Relaxed structures from a DFT study of a free-standing (001) film of 6 cation layers cut from antipolar orthorhombic (Pbca) ZrO2; indexed on a 10.1 × 5.3 × 5.1 Å cell, with 2 H2O taken up on each face per 53 Å² cell

They can include metastable forms, forms that only their symmetry keeps from distorting, and reference structures, such as a clean host or a free molecule. Many lattices were held, and may come from another functional. Learned potentials proposed many of the starting structures, and made any amorphous part.

A film (8 H, 52 O and 24 Zr atoms), relaxed in r2SCAN+rVV10:
84
Lattice="5.2627 0 0 0 10.0684 0 0 0 31.7" pbc="T T F"
H 4.769 5.823 7.016
H 2.133 9.271 7.014
O 4.4 6.187 7.825
O 1.767 8.908 7.826
H 2.539 5.674 7.902
H 5.168 9.426 7.903
O 1.833 5.112 8.28
O 4.463 9.99 8.28
O 1.953 1.934 9.13
O 4.584 3.099 9.129
Zr 0.244 6.178 9.527
Zr 2.875 8.926 9.527
Zr 0.106 1.336 9.593
Zr 2.738 3.698 9.593
O 1.956 7.205 10.157
O 4.587 7.898 10.156
O 3.965 5.265 10.679
O 1.334 9.838 10.68
O 3.864 0.269 10.775
O 1.233 4.766 10.775
O 0.572 2.073 11.579
O 3.204 2.962 11.579
Zr 2.462 6.206 12.013
Zr 5.093 8.897 12.013
Zr 2.417 1.142 12.069
Zr 5.049 3.893 12.069
O 0.656 7.138 12.645
O 3.287 7.966 12.645
O 4.001 0.228 13.299
O 1.369 4.807 13.299
O 3.893 5.275 13.296
O 1.261 9.828 13.295
O 1.987 2.079 14.025
O 4.618 2.956 14.025
Zr 0.167 1.169 14.594
Zr 2.799 3.867 14.594
Zr 0.187 6.199 14.57
Zr 2.818 8.905 14.57
O 1.988 7.135 15.171
O 4.619 7.969 15.171
O 3.889 0.231 15.85
O 3.999 5.266 15.849
O 1.367 9.839 15.849
O 1.258 4.804 15.85
O 0.637 2.101 16.528
O 3.268 2.935 16.528
Zr 2.438 1.165 17.13
Zr 5.07 3.871 17.13
Zr 2.458 6.204 17.105
Zr 5.089 8.902 17.105
O 0.638 7.115 17.673
O 3.269 7.991 17.674
O 3.995 0.243 18.404
O 1.364 4.795 18.403
O 3.887 5.264 18.4
O 1.255 9.843 18.4
O 1.969 2.105 19.055
O 4.6 2.933 19.054
Zr 0.207 6.179 19.629
Zr 2.838 8.93 19.631
Zr 0.163 1.174 19.687
Zr 2.795 3.865 19.686
O 2.051 7.11 20.12
O 4.683 7.999 20.12
O 4.023 5.306 20.924
O 1.392 9.803 20.924
O 3.922 0.234 21.02
O 1.291 4.807 21.02
O 0.669 2.174 21.544
O 3.301 2.868 21.543
Zr 2.517 6.373 22.106
Zr 5.149 8.735 22.106
Zr 2.382 1.147 22.172
Zr 5.013 3.895 22.173
O 0.671 6.972 22.57
O 3.302 8.137 22.568
O 0.792 0.081 23.419
O 3.424 4.96 23.419
H 0.087 0.645 23.797
H 2.718 4.398 23.798
O 3.486 1.163 23.875
O 0.856 3.888 23.875
H 3.119 0.8 24.686
H 0.486 4.254 24.683

A film (8 H, 52 O and 24 Zr atoms), relaxed in r2SCAN+rVV10:
84
Lattice="5.2627 0 0 0 10.0684 0 0 0 31.7" pbc="T T F"
H 2.243 9.391 7.022
H 0.73 4.36 7.729
H 3.252 5.936 7.718
O 1.865 8.912 7.765
H 5.196 9.453 7.859
O 1.387 4.928 8.155
O 3.936 5.473 8.211
O 4.5 10.006 8.258
O 1.967 2.069 9.1
O 4.618 3.072 9.179
Zr 2.808 3.854 9.482
Zr 2.883 8.896 9.518
Zr 0.167 1.343 9.579
Zr 0.184 6.088 9.571
O 1.962 7.132 10.083
O 4.601 7.875 10.074
O 1.362 9.827 10.647
O 3.885 0.247 10.747
O 1.266 4.764 10.78
O 3.999 5.253 10.805
O 3.22 2.966 11.549
O 0.587 2.036 11.591
Zr 2.458 1.164 12.04
Zr 2.455 6.196 12.035
Zr 5.11 8.907 11.982
Zr 5.057 3.849 12.088
O 0.651 7.135 12.617
O 3.297 7.97 12.595
O 4.019 0.219 13.278
O 1.365 4.803 13.308
O 3.885 5.268 13.332
O 1.276 9.818 13.269
O 2.003 2.073 14.014
O 4.622 2.942 14.023
Zr 2.824 8.902 14.542
Zr 0.186 1.154 14.571
Zr 2.8 3.862 14.602
Zr 0.183 6.191 14.567
O 1.999 7.129 15.145
O 4.623 7.966 15.152
O 3.895 0.226 15.829
O 1.375 9.829 15.829
O 1.263 4.802 15.851
O 4.008 5.259 15.861
O 0.645 2.095 16.512
O 3.274 2.93 16.528
Zr 2.444 1.156 17.113
Zr 5.077 3.861 17.129
Zr 2.462 6.199 17.099
Zr 5.092 8.896 17.088
O 0.641 7.11 17.659
O 3.274 7.986 17.661
O 4 0.236 18.389
O 1.366 4.79 18.399
O 3.888 5.257 18.399
O 1.259 9.835 18.383
O 1.972 2.097 19.042
O 4.604 2.925 19.049
Zr 0.209 6.168 19.623
Zr 2.842 8.921 19.616
Zr 0.167 1.164 19.674
Zr 2.796 3.856 19.68
O 2.055 7.1 20.108
O 4.685 7.989 20.109
O 4.027 5.296 20.919
O 1.394 9.792 20.91
O 3.924 0.224 21.005
O 1.293 4.796 21.014
O 0.671 2.162 21.532
O 3.301 2.855 21.536
Zr 2.521 6.365 22.097
Zr 5.15 8.726 22.095
Zr 2.383 1.132 22.161
Zr 5.014 3.881 22.164
O 0.674 6.964 22.558
O 3.305 8.128 22.561
O 0.796 0.07 23.408
O 3.422 4.948 23.41
H 0.09 0.633 23.784
H 2.716 4.385 23.787
O 3.493 1.142 23.861
O 0.854 3.866 23.867
H 3.126 0.771 24.669
H 0.485 4.228 24.678

A film (8 H, 52 O and 24 Zr atoms), relaxed in r2SCAN+rVV10:
84
Lattice="5.2627 0 0 0 10.0684 0 0 0 31.7" pbc="T T F"
H 2.14 9.237 7.008
H 1.352 4.759 7.427
H 3.514 6 7.695
O 4.447 6.206 7.842
O 1.776 8.923 7.84
H 5.184 9.409 7.906
O 1.781 5.036 8.244
O 4.479 9.968 8.293
O 1.962 1.932 9.126
O 4.582 3.067 9.125
Zr 0.231 6.183 9.523
Zr 2.89 8.911 9.533
Zr 0.117 1.316 9.6
Zr 2.746 3.676 9.619
O 1.981 7.181 10.139
O 4.603 7.903 10.196
O 3.977 5.251 10.678
O 1.352 9.828 10.691
O 3.877 0.267 10.785
O 1.251 4.772 10.779
O 0.591 2.071 11.581
O 3.219 2.951 11.588
Zr 2.472 6.205 12.011
Zr 5.101 8.895 12.028
Zr 2.43 1.128 12.082
Zr 5.07 3.89 12.074
O 0.672 7.135 12.653
O 3.294 7.964 12.657
O 4.011 0.227 13.312
O 1.383 4.803 13.303
O 3.906 5.272 13.295
O 1.272 9.826 13.309
O 1.997 2.077 14.034
O 4.632 2.954 14.03
Zr 0.178 1.167 14.606
Zr 2.812 3.863 14.597
Zr 0.198 6.195 14.573
Zr 2.828 8.9 14.581
O 1.997 7.131 15.181
O 4.631 7.964 15.177
O 3.899 0.226 15.86
O 1.267 4.799 15.854
O 4.008 5.262 15.852
O 1.377 9.835 15.86
O 0.646 2.097 16.537
O 3.278 2.93 16.533
Zr 2.448 1.161 17.139
Zr 5.078 3.868 17.134
Zr 2.465 6.198 17.111
Zr 5.098 8.896 17.114
O 0.647 7.108 17.682
O 3.278 7.985 17.68
O 4.002 0.236 18.413
O 1.372 4.788 18.409
O 3.895 5.257 18.405
O 1.263 9.837 18.408
O 1.976 2.098 19.062
O 4.606 2.927 19.06
Zr 0.215 6.169 19.637
Zr 2.846 8.922 19.638
Zr 0.169 1.168 19.694
Zr 2.801 3.858 19.693
O 2.059 7.101 20.127
O 4.69 7.99 20.127
O 4.029 5.297 20.93
O 1.398 9.794 20.932
O 3.928 0.225 21.027
O 1.296 4.797 21.026
O 3.306 2.858 21.55
O 0.674 2.165 21.551
Zr 2.523 6.366 22.113
Zr 5.154 8.727 22.113
Zr 2.386 1.137 22.18
Zr 5.017 3.886 22.18
O 0.677 6.964 22.576
O 3.308 8.129 22.577
O 0.797 0.073 23.427
O 3.428 4.95 23.425
H 0.092 0.637 23.804
H 2.722 4.388 23.803
O 3.493 1.154 23.882
O 0.862 3.876 23.881
H 3.127 0.788 24.692
H 0.494 4.24 24.691
